Relaxed structures: P63/mmc Ti(10-11) on Fm-3m LiF(100)

3 cells of Ti(10-11) on 6 of LiF(100), with [2-1-1-3] along [011]; the film is strained by +3.6% and −2.0% in the plane and −1.0% along its normal. The learned potential PET-MAD placed the film on the substrate, for up to three pairs of terminations. DFT then relaxed up to 6 Å on each side of the interface, with the rest of the substrate held and the rest of the film rigid, and the same atoms of each slab alone.

The interface (F54Li54Ti36), relaxed in r2SCAN+rVV10:
144
Lattice="-5.6093 0 0 -2.8046 -8.4139 0 0 0 43.2" pbc="T T F"
F -7.007 -7.012 6.918
F -4.202 -7.012 6.918
F -7.007 -4.207 6.918
F -4.202 -4.207 6.918
F -4.202 -1.403 6.918
F -1.398 -1.403 6.918
Li -5.608 -5.611 7
Li -2.803 -5.611 7
Li -5.608 -2.807 7
Li -2.803 -2.807 7
Li -5.608 -0.002 7
Li -2.803 -0.002 7
Li -7.007 -7.01 8.934
Li -4.203 -7.01 8.934
F -5.607 -5.61 8.944
F -2.802 -5.61 8.944
Li -7.007 -4.205 8.934
Li -4.203 -4.205 8.934
F -5.607 -2.805 8.944
F -2.802 -2.805 8.944
Li -4.203 -1.401 8.934
Li -1.398 -1.401 8.934
F -5.607 -0.001 8.944
F -2.802 -0.001 8.944
F -7.012 -7.012 10.933
F -4.207 -7.012 10.933
Li -5.609 -5.609 10.933
Li -2.805 -5.609 10.933
F -4.207 -4.207 10.933
F -1.402 -4.207 10.933
Li -5.609 -2.805 10.933
Li -2.805 -2.805 10.933
F -4.207 -1.402 10.933
F -1.402 -1.402 10.933
Li -2.805 0 10.933
Li 0 0 10.933
Li -7.012 -7.012 12.916
Li -4.207 -7.012 12.916
F -5.609 -5.609 12.916
F -2.805 -5.609 12.916
Li -4.207 -4.207 12.916
Li -1.402 -4.207 12.916
F -5.609 -2.805 12.916
F -2.805 -2.805 12.916
Li -4.207 -1.402 12.916
Li -1.402 -1.402 12.916
F -2.805 0 12.916
F 0 0 12.916
F -7.012 -7.012 14.9
F -4.207 -7.012 14.9
Li -5.609 -5.609 14.9
Li -2.805 -5.609 14.9
F -4.207 -4.207 14.9
F -1.402 -4.207 14.9
Li -5.609 -2.805 14.9
Li -2.805 -2.805 14.9
F -4.207 -1.402 14.9
F -1.402 -1.402 14.9
Li -2.805 0 14.9
Li 0 0 14.9
Li -7.012 -7.012 16.883
Li -4.207 -7.012 16.883
F -5.609 -5.609 16.883
F -2.805 -5.609 16.883
Li -4.207 -4.207 16.883
Li -1.402 -4.207 16.883
F -5.609 -2.805 16.883
F -2.805 -2.805 16.883
Li -4.207 -1.402 16.883
Li -1.402 -1.402 16.883
F -2.805 0 16.883
F 0 0 16.883
F -7.004 -7.019 18.864
F -4.197 -7.027 18.875
Li -5.6 -5.609 18.871
Li -2.804 -5.61 18.874
F -4.205 -4.211 18.868
F -1.402 -4.204 18.869
Li -5.608 -2.809 18.876
Li -2.807 -2.807 18.873
F -4.204 -1.397 18.863
F -1.399 -1.397 18.881
Li -5.604 -0.005 18.871
Li -2.796 -0.001 18.872
Li -6.996 -7.011 20.816
F -5.603 -5.634 20.837
F -2.783 -5.634 20.848
Li -1.424 -4.21 20.849
Li -4.2 -1.408 20.822
Li -4.166 -7.018 20.868
Li -4.197 -4.2 20.875
F -5.592 -2.784 20.854
F -2.839 -2.789 20.857
Li -1.405 -1.421 20.871
F -5.546 -0.01 20.908
F -2.822 -0.004 20.896
F -1.424 -4.244 22.72
F -4.121 -7.018 22.766
Li -5.551 -5.562 22.759
F -4.265 -4.174 22.839
F -1.425 -1.442 22.776
Li -5.709 -2.824 22.866
Li -2.656 -0.026 22.892
Li -2.84 -5.578 22.996
Li -2.787 -2.881 22.96
Li -0.062 -0.016 22.958
F -6.769 -6.997 23.193
F -4.215 -1.358 23.216
Ti -6.551 -6.893 25.3
Ti -4.458 -1.254 25.373
Ti -5.37 -4.126 25.619
Ti -1.483 -1.896 25.912
Ti -3.555 -7.475 25.955
Ti -2.463 -4.72 26.047
Ti -3.79 -2.971 27.606
Ti -2.805 -0.215 27.591
Ti -4.721 -5.739 27.656
Ti -7.448 -6.476 28.013
Ti -5.566 -0.814 28.003
Ti -6.556 -3.583 28.083
Ti -3.919 -7.468 29.808
Ti -2.99 -4.682 29.827
Ti -2.043 -1.833 29.851
Ti -6.72 -8.159 30.228
Ti -5.785 -5.354 30.228
Ti -4.85 -2.549 30.228
Ti -2.26 -6.378 32.04
Ti -1.325 -3.573 32.04
Ti -0.39 -0.768 32.04
Ti -5.058 -7.064 32.43
Ti -4.123 -4.26 32.43
Ti -3.188 -1.455 32.43
Ti -7.14 -8.088 34.226
Ti -6.205 -5.283 34.226
Ti -5.27 -2.479 34.226
Ti -3.36 -5.953 34.666
Ti -2.426 -3.148 34.666
Ti -1.491 -0.344 34.666
Ti -5.548 -6.983 36.281
Ti -4.613 -4.178 36.281
Ti -3.678 -1.373 36.281
Ti -2.744 -7.691 36.683
Ti -1.809 -4.886 36.683
Ti -0.874 -2.082 36.683

The strained slab of P63/mmc Ti(10-11) alone (Ti36), relaxed in r2SCAN+rVV10:
36
Lattice="-5.6093 0 0 -2.8046 -8.4139 0 0 0 25.6" pbc="T T F"
Ti -6.021 -6.579 7.189
Ti -5.088 -3.775 7.191
Ti -4.151 -0.969 7.189
Ti -3.131 -7.208 7.601
Ti -2.199 -4.403 7.6
Ti -1.261 -1.598 7.601
Ti -5.38 -8.316 9.277
Ti -4.444 -5.511 9.278
Ti -3.513 -2.707 9.277
Ti -7.184 -6.126 9.69
Ti -6.252 -3.321 9.691
Ti -5.314 -0.516 9.69
Ti -3.644 -7.165 11.511
Ti -2.709 -4.361 11.511
Ti -1.774 -1.556 11.511
Ti -6.438 -7.855 11.894
Ti -5.503 -5.05 11.894
Ti -4.568 -2.245 11.894
Ti -7.587 -6.074 13.706
Ti -6.652 -3.269 13.706
Ti -5.717 -0.464 13.706
Ti -4.776 -6.76 14.096
Ti -3.841 -3.956 14.096
Ti -2.906 -1.151 14.096
Ti -6.857 -7.784 15.892
Ti -5.922 -4.979 15.892
Ti -4.988 -2.175 15.892
Ti -3.078 -5.649 16.332
Ti -2.143 -2.844 16.332
Ti -1.208 -0.04 16.332
Ti -5.266 -6.679 17.947
Ti -4.331 -3.874 17.947
Ti -3.396 -1.069 17.947
Ti -8.071 -7.387 18.349
Ti -7.136 -4.582 18.349
Ti -6.201 -1.778 18.349
